Relaxed surfaces of RbZn2Sb2 (Pnma)

Miller indices refer to the conventional cell with roughly a = 10.9 Å, b = 4.5 Å, c = 12.0 Å. A slab's termination, or an adsorbate's site, needn't be the most stable one. Unless it was free, the lattice is the bulk crystal's, which may come from another functional.

A (100) slab (8 Rb, 16 Sb and 16 Zn atoms), relaxed in r2SCAN:
40
Lattice="8.781 0 0 0 11.8821 0 0 0 26.7866" pbc="T T F"
Rb 7.801 2.029 8.127
Rb 5.323 7.742 8.185
Sb 5.307 11.267 8.752
Sb 1.129 11.447 9.903
Sb 5.45 4.004 10.115
Zn 7.578 5.43 10.05
Zn 3.353 5.46 10.197
Zn 7.313 10.353 10.188
Sb 1.088 4.265 10.251
Zn 3.523 10.232 10.427
Zn 5.402 1.284 10.674
Sb 7.75 7.864 10.914
Zn 1.175 1.874 11.178
Sb 3.348 7.756 11.474
Zn 5.677 6.467 11.862
Sb 7.729 0.537 12.031
Zn 0.997 6.507 11.958
Sb 3.282 0.547 12.188
Rb 7.712 3.846 13.376
Rb 3.236 3.93 13.365
Rb 1.068 9.787 13.411
Rb 5.545 9.871 13.421
Sb 5.499 6.489 14.598
Zn 7.784 0.566 14.829
Sb 1.052 6.478 14.756
Zn 3.104 0.526 14.925
Sb 5.433 1.815 15.312
Zn 7.606 7.815 15.608
Sb 1.031 1.923 15.873
Zn 3.379 7.225 16.113
Zn 5.258 4.291 16.359
Sb 7.693 10.206 16.536
Zn 1.468 4.412 16.599
Zn 5.428 11.401 16.59
Sb 3.331 9.945 16.672
Zn 1.203 11.371 16.736
Sb 7.652 5.506 16.883
Sb 3.474 5.326 18.035
Rb 3.458 1.801 18.602
Rb 0.98 7.97 18.659

A (100) slab (4 Rb, 8 Sb and 8 Zn atoms), relaxed in r2SCAN with the first 8 atoms held:
20
Lattice="4.3905 0 0 0 11.8821 0 0 0 25.5041" pbc="T T F"
Zn 1.098 1.595 11.02
Sb 3.293 7.691 10.992
Zn 1.098 6.453 11.915
Sb 3.293 0.513 12.142
Rb 3.293 3.845 13.424
Rb 1.098 9.786 13.363
Sb 1.098 6.454 14.645
Zn 3.293 0.512 14.872
Rb 3.293 1.964 8.129
Rb 1.098 7.87 8.213
Sb 1.098 11.275 9.113
Zn 3.293 5.339 9.962
Sb 1.098 4.058 10.087
Zn 3.293 10.348 10.262
Sb 1.098 1.835 15.612
Zn 3.293 7.709 15.741
Zn 1.098 4.266 16.451
Sb 3.293 10.142 16.514
Zn 1.098 11.436 16.813
Sb 3.293 5.483 17.172

A (201) slab (12 Rb, 24 Sb and 24 Zn atoms), relaxed in r2SCAN with the first 26 atoms held:
60
Lattice="4.3905 0 0 0 26.1136 0 0 0 30.6179" pbc="T T F"
Zn 1.098 4.138 12.817
Rb 1.098 7.771 12.753
Zn 1.098 14.906 12.876
Zn 3.293 10.77 13.045
Sb 1.098 22.8 13.263
Sb 1.098 12.28 13.372
Sb 3.293 16.356 13.448
Rb 1.098 19.236 13.478
Zn 1.098 25.459 14.016
Zn 3.293 22.281 14.733
Rb 3.293 2.39 15.272
Sb 1.098 5.27 15.301
Sb 3.293 9.346 15.377
Sb 3.293 24.939 15.486
Zn 1.098 10.856 15.704
Zn 3.293 6.72 15.874
Zn 3.293 17.488 15.933
Rb 3.293 13.855 15.997
Sb 3.293 20.182 16.389
Sb 1.098 16.744 17.286
Zn 1.098 19.438 17.742
Rb 1.098 23.072 17.678
Zn 1.098 4.093 17.801
Zn 3.293 26.071 17.971
Sb 1.098 11.987 18.189
Sb 1.098 1.467 18.297
Sb 1.098 7.285 7.985
Sb 1.098 23.226 8.298
Sb 3.293 1.079 8.398
Rb 1.098 3.822 8.353
Zn 1.098 25.837 8.392
Zn 3.293 21.883 8.637
Zn 1.098 9.399 9.334
Zn 3.293 6.925 9.622
Rb 3.293 13.321 10.335
Sb 1.098 16.274 10.517
Sb 3.293 9.735 10.597
Sb 3.293 20.24 10.634
Zn 1.098 21.805 10.676
Zn 3.293 2.118 10.859
Zn 3.293 17.647 10.922
Rb 3.293 24.738 11.152
Sb 3.293 4.851 11.376
Sb 1.098 1.474 12.394
Rb 1.098 8.369 18.346
Sb 3.293 5.462 18.426
Zn 1.098 14.68 18.937
Zn 3.293 11.335 19.554
Zn 1.098 25.73 20.114
Rb 3.293 17.656 20.229
Sb 3.293 14.031 20.309
Sb 1.098 20.431 20.271
Zn 3.293 21.823 20.351
Sb 3.293 24.46 20.469
Zn 3.293 6.524 20.944
Rb 3.293 2.722 21.082
Sb 3.293 9.427 21.403
Zn 1.098 8.105 21.907
Sb 1.098 5.555 22.149
Rb 1.098 12.063 22.46
